Relaxed structures: Pnma PtGe(101) on Pnma Sn2S3(101)

2 cells of PtGe(101) on 1 of Sn2S3(101), with [010] along [010]; the film is strained by +1.1% and −0.3% in the plane and −0.4% along its normal. The learned potential PET-MAD placed the film on the substrate, for up to three pairs of terminations. DFT then relaxed up to 6 Å on each side of the interface, with the rest of the substrate held and the rest of the film rigid, and the same atoms of each slab alone.

The interface (24 Ge, 24 Pt, 36 S and 24 Sn atoms), relaxed in r2SCAN+rVV10:
108
Lattice="3.7552 0 0 0 16.7054 0 0 0 50.4" pbc="T T F"
Sn 0.948 12.474 6.952
S 2.824 10.968 7.903
S 0.938 5.2 9.139
S 0.945 13.754 9.205
Sn 0.939 7.848 9.401
Sn 2.821 12.241 10.152
S 2.815 2.435 10.757
Sn 2.817 4.97 10.872
S 0.941 10.685 11.043
S 2.816 7.528 11.165
S 0.938 16.43 12.309
S 2.818 13.377 12.411
Sn 0.939 2.226 12.544
S 0.938 4.818 12.676
Sn 0.94 11.828 13.365
Sn 2.816 16.039 14.087
S 2.816 10.333 14.246
S 2.816 2.072 14.305
Sn 0.939 7.505 14.374
S 2.816 6.046 15.518
S 0.939 13.153 15.488
Sn 2.816 11.694 16.632
S 0.939 0.421 16.701
S 0.939 8.866 16.76
Sn 0.939 3.16 16.918
Sn 2.816 7.367 17.654
S 2.816 14.38 18.327
Sn 2.816 0.25 18.438
S 0.939 5.837 18.627
S 2.816 2.745 18.725
S 0.939 11.655 19.839
S 2.816 8.562 19.937
Sn 0.939 14.149 20.126
S 0.939 0.019 20.237
Sn 0.939 7.032 20.911
Sn 2.816 11.24 21.647
S 2.816 5.533 21.805
Sn 0.939 2.705 21.933
S 2.816 13.978 21.864
S 0.939 8.353 23.047
S 2.816 1.246 23.077
Sn 2.816 6.894 24.191
S 0.939 4.067 24.319
S 0.939 12.327 24.26
Sn 0.939 15.065 24.477
Sn 2.847 2.583 25.152
S 1.027 1.06 26.061
Sn 2.784 12.188 26.09
S 2.714 9.595 26.328
S 2.807 14.686 26.265
S 2.888 3.842 27.398
S 0.755 6.96 27.702
S 0.876 12.138 27.94
Sn 0.829 9.571 28.139
Sn 1.08 2.293 28.278
S 3.016 0.47 28.791
Sn 2.614 6.487 29.396
S 2.557 9.028 30.127
S 0.263 3.281 30.525
Sn 0.054 0.868 31.072
Ge 2.221 6.14 32.382
Ge 2.027 14.514 32.414
Pt 2.188 8.642 32.471
Pt 0.353 4.509 32.607
Pt 0.155 12.961 32.64
Pt 1.974 0.271 32.722
Ge 2.076 11.152 33.168
Ge 2.114 2.782 33.416
Ge 0.294 8.925 34.089
Ge 0.12 0.56 34.353
Ge 0.264 5.565 34.84
Ge 0.171 13.846 34.909
Pt 2.149 7.245 35.041
Pt 0.211 11.354 35.008
Pt 2.035 15.5 35.094
Pt 0.219 3.057 35.161
Pt 0.248 8.937 36.632
Pt 2.098 4.821 36.658
Ge 2.113 10.626 36.735
Pt 2.096 13.113 36.652
Pt 0.195 0.577 36.765
Ge 2.084 2.314 36.812
Ge 2.096 7.279 37.535
Ge 2.096 15.631 37.535
Ge 0.219 5.033 38.339
Ge 0.219 13.386 38.339
Ge 0.219 1.644 39.118
Ge 0.219 9.996 39.118
Pt 2.094 3.339 39.184
Pt 0.215 7.516 39.202
Pt 2.094 11.692 39.184
Pt 0.215 15.868 39.202
Pt 2.094 0.937 40.812
Pt 0.216 5.108 40.779
Pt 2.094 9.289 40.812
Pt 0.216 13.46 40.779
Ge 2.096 6.752 40.943
Ge 2.096 15.104 40.943
Ge 2.099 3.332 41.706
Ge 2.099 11.685 41.706
Ge 0.22 1.056 42.742
Ge 0.22 9.409 42.742
Pt 0.221 3.522 43.194
Pt 2.091 7.635 43.183
Pt 0.221 11.874 43.194
Pt 2.091 15.987 43.183
Ge 0.216 6.014 43.452
Ge 0.216 14.366 43.452

The slab of Pnma Sn2S3(101) alone (36 S and 24 Sn atoms), relaxed in r2SCAN+rVV10:
60
Lattice="3.7552 0 0 0 16.7054 0 0 0 38.4" pbc="T T F"
Sn 0.948 12.474 6.867
S 2.824 10.968 7.818
S 0.938 5.2 9.054
S 0.945 13.754 9.12
Sn 0.939 7.848 9.316
Sn 2.821 12.241 10.067
S 2.815 2.435 10.672
Sn 2.817 4.97 10.787
S 0.941 10.685 10.958
S 2.816 7.528 11.08
S 0.938 16.43 12.224
S 2.818 13.377 12.326
Sn 0.939 2.226 12.459
S 0.938 4.818 12.591
Sn 0.94 11.828 13.28
Sn 2.816 16.039 14.002
S 2.816 2.072 14.22
S 2.816 10.333 14.161
Sn 0.939 7.505 14.289
S 2.816 6.046 15.433
S 0.939 13.153 15.402
Sn 2.816 11.694 16.547
S 0.939 0.421 16.616
S 0.939 8.866 16.674
Sn 0.939 3.16 16.833
Sn 2.816 7.367 17.569
S 2.816 14.38 18.242
Sn 2.816 0.25 18.353
S 0.939 5.837 18.542
S 2.816 2.745 18.64
S 0.939 11.655 19.754
S 2.816 8.562 19.852
Sn 0.939 14.149 20.041
S 0.939 0.019 20.152
Sn 0.939 7.032 20.826
Sn 2.816 11.24 21.562
S 2.816 5.533 21.72
Sn 0.939 2.705 21.848
S 2.816 13.978 21.779
S 2.816 1.246 22.992
S 0.939 8.353 22.962
Sn 2.816 6.894 24.106
S 0.939 4.067 24.234
S 0.939 12.327 24.175
Sn 0.939 15.065 24.392
Sn 2.816 2.57 25.11
S 2.817 9.582 25.796
Sn 2.817 12.178 25.934
S 0.939 1.024 26.075
S 2.816 14.672 26.184
S 0.94 6.874 27.309
S 2.814 3.728 27.443
Sn 0.94 9.425 27.599
S 0.939 11.954 27.725
Sn 0.937 2.169 28.334
Sn 2.817 6.554 29.071
S 2.814 0.64 29.241
S 2.817 9.2 29.34
S 0.935 3.41 30.582
Sn 2.813 1.885 31.516

The strained slab of Pnma PtGe(101) alone (24 Ge and 24 Pt atoms), relaxed in r2SCAN+rVV10:
48
Lattice="3.7552 0 0 0 16.7054 0 0 0 25.6" pbc="T T F"
Ge 2.101 6.274 7.287
Ge 2.106 14.627 7.287
Pt 0.223 4.696 7.518
Pt 0.229 13.049 7.518
Pt 2.105 0.382 7.569
Pt 2.104 8.735 7.569
Ge 2.104 2.865 8.069
Ge 2.104 11.218 8.069
Ge 0.227 0.641 9.03
Ge 0.226 8.993 9.03
Ge 0.225 5.553 9.788
Ge 0.226 13.906 9.788
Pt 0.228 3.074 9.937
Pt 0.226 11.426 9.937
Pt 2.101 7.167 9.978
Pt 2.103 15.519 9.978
Pt 0.227 0.585 11.535
Pt 0.225 8.937 11.535
Ge 2.104 2.292 11.607
Pt 2.105 4.781 11.56
Ge 2.103 10.645 11.607
Pt 2.104 13.134 11.56
Ge 2.103 7.289 12.397
Ge 2.103 15.642 12.397
Ge 0.227 5.044 13.201
Ge 0.227 13.396 13.201
Ge 0.226 1.654 13.981
Pt 2.102 3.35 14.047
Ge 0.226 10.007 13.981
Pt 2.102 11.703 14.047
Pt 0.222 7.526 14.065
Pt 0.222 15.879 14.065
Pt 0.224 5.118 15.642
Pt 0.224 13.471 15.642
Pt 2.101 0.947 15.675
Pt 2.101 9.3 15.675
Ge 2.104 6.762 15.806
Ge 2.104 15.115 15.806
Ge 2.106 3.343 16.568
Ge 2.106 11.695 16.568
Ge 0.228 1.067 17.605
Ge 0.228 9.419 17.605
Pt 2.099 7.645 18.046
Pt 2.099 15.998 18.046
Pt 0.229 3.532 18.057
Pt 0.229 11.885 18.057
Ge 0.224 6.024 18.314
Ge 0.224 14.377 18.314

The interface (24 Ge, 24 Pt, 36 S and 24 Sn atoms), relaxed in r2SCAN+rVV10:
108
Lattice="3.7552 0 0 0 16.7054 0 0 0 50.4" pbc="T T F"
Sn 0.948 12.474 6.822
S 2.824 10.968 7.773
S 0.938 5.2 9.009
S 0.945 13.754 9.074
Sn 0.939 7.848 9.271
Sn 2.821 12.241 10.022
S 2.815 2.435 10.627
Sn 2.817 4.97 10.741
S 0.941 10.685 10.913
S 2.816 7.528 11.034
S 0.938 16.43 12.178
S 2.818 13.377 12.281
Sn 0.939 2.226 12.414
S 0.938 4.818 12.546
Sn 0.94 11.828 13.234
Sn 2.816 16.039 13.957
S 2.816 10.333 14.115
S 2.816 2.072 14.174
Sn 0.939 7.505 14.243
S 2.816 6.046 15.388
S 0.939 13.153 15.357
Sn 2.816 11.694 16.502
S 0.939 0.421 16.57
S 0.939 8.866 16.629
Sn 0.939 3.16 16.788
Sn 2.816 7.367 17.523
S 2.816 14.38 18.197
Sn 2.816 0.25 18.308
S 0.939 5.837 18.497
S 2.816 2.745 18.595
S 0.939 11.655 19.709
S 2.816 8.562 19.807
Sn 0.939 14.149 19.996
S 0.939 0.019 20.107
Sn 0.939 7.032 20.781
Sn 2.816 11.24 21.516
S 2.816 5.533 21.675
S 2.816 13.978 21.734
Sn 0.939 2.705 21.803
S 2.816 1.246 22.947
S 0.939 8.353 22.916
Sn 2.816 6.894 24.061
S 0.939 12.327 24.13
S 0.939 4.067 24.189
Sn 0.939 15.065 24.347
Sn 2.823 2.571 25.051
S 2.797 9.584 25.821
S 0.965 0.988 25.944
Sn 2.812 12.172 25.896
S 2.815 14.664 26.137
S 0.895 6.908 27.347
S 2.832 3.67 27.37
Sn 0.915 9.452 27.635
S 0.93 11.983 27.711
Sn 1.003 2.07 28.216
S 2.865 0.296 28.87
Sn 2.757 6.589 29.13
S 2.794 9.232 29.394
S 0.359 3.271 30.391
Sn 3.328 0.877 31.199
Ge 1.432 14.669 31.931
Ge 1.312 6.668 32.106
Ge 1.345 3.4 32.584
Ge 1.435 11.514 32.65
Pt 3.326 13.208 32.924
Pt 1.476 0.926 32.987
Pt 3.177 5.035 32.978
Pt 1.407 9.078 33.022
Ge 3.271 8.373 34.496
Pt 1.476 15.031 34.485
Ge 3.356 0.001 34.569
Pt 3.389 2.525 34.565
Pt 1.372 6.669 34.647
Pt 3.267 10.848 34.573
Ge 3.314 4.959 35.41
Ge 3.328 13.361 35.352
Ge 1.48 2.761 36.199
Ge 1.405 11.113 36.19
Ge 1.431 7.742 36.934
Ge 1.439 16.07 36.898
Pt 3.305 1.06 37.047
Pt 1.448 5.233 37.092
Pt 3.306 9.423 37.067
Pt 1.455 13.591 37.065
Pt 3.318 7.028 38.624
Pt 3.318 15.381 38.624
Pt 1.435 2.828 38.702
Pt 1.435 11.181 38.702
Ge 3.317 4.52 38.777
Ge 3.317 12.873 38.777
Ge 3.315 1.137 39.533
Ge 3.315 9.49 39.533
Ge 1.441 7.247 40.375
Ge 1.441 15.599 40.375
Pt 3.316 5.625 41.103
Pt 3.316 13.977 41.103
Pt 1.435 1.318 41.188
Ge 1.44 3.853 41.183
Pt 1.435 9.67 41.188
Ge 1.44 12.206 41.183
Pt 3.317 3.18 42.653
Pt 3.317 11.533 42.653
Pt 1.435 7.288 42.848
Pt 1.435 15.641 42.848
Ge 3.317 0.703 43.039
Ge 3.317 9.056 43.039
Ge 3.314 5.609 43.612
Ge 3.314 13.962 43.612

The strained slab of Pnma PtGe(101) alone (24 Ge and 24 Pt atoms), relaxed in r2SCAN+rVV10:
48
Lattice="3.7552 0 0 0 16.7054 0 0 0 25.6" pbc="T T F"
Ge 1.435 6.668 7.071
Ge 1.436 15.021 7.071
Ge 1.435 3.237 7.601
Ge 1.436 11.59 7.601
Pt 3.312 4.969 7.856
Pt 3.314 13.322 7.856
Pt 1.436 0.764 7.987
Pt 1.437 9.117 7.987
Ge 3.314 0.05 9.448
Ge 3.314 8.402 9.448
Pt 3.315 2.554 9.465
Pt 3.313 10.907 9.465
Pt 1.437 6.668 9.593
Pt 1.437 15.021 9.593
Ge 3.315 4.991 10.312
Ge 3.315 13.344 10.312
Ge 1.437 2.782 11.132
Ge 1.435 11.135 11.132
Ge 1.437 7.76 11.886
Ge 1.436 16.113 11.886
Pt 3.313 1.107 12.002
Pt 1.438 5.244 12.035
Pt 3.313 9.459 12.002
Pt 1.439 13.597 12.035
Pt 1.434 2.841 13.646
Pt 3.316 7.041 13.568
Pt 1.434 11.193 13.646
Pt 3.316 15.394 13.568
Ge 3.315 4.533 13.722
Ge 3.315 12.886 13.722
Ge 3.313 1.149 14.477
Ge 3.313 9.502 14.477
Ge 1.439 7.259 15.32
Ge 1.439 15.612 15.32
Pt 3.314 5.637 16.047
Pt 3.314 13.99 16.047
Pt 1.433 1.33 16.133
Ge 1.438 3.865 16.127
Pt 1.433 9.683 16.133
Ge 1.438 12.218 16.127
Pt 3.315 3.193 17.597
Pt 3.315 11.546 17.597
Pt 1.433 7.301 17.792
Pt 1.433 15.653 17.792
Ge 3.315 0.715 17.983
Ge 3.315 9.068 17.983
Ge 3.312 5.622 18.556
Ge 3.312 13.975 18.556
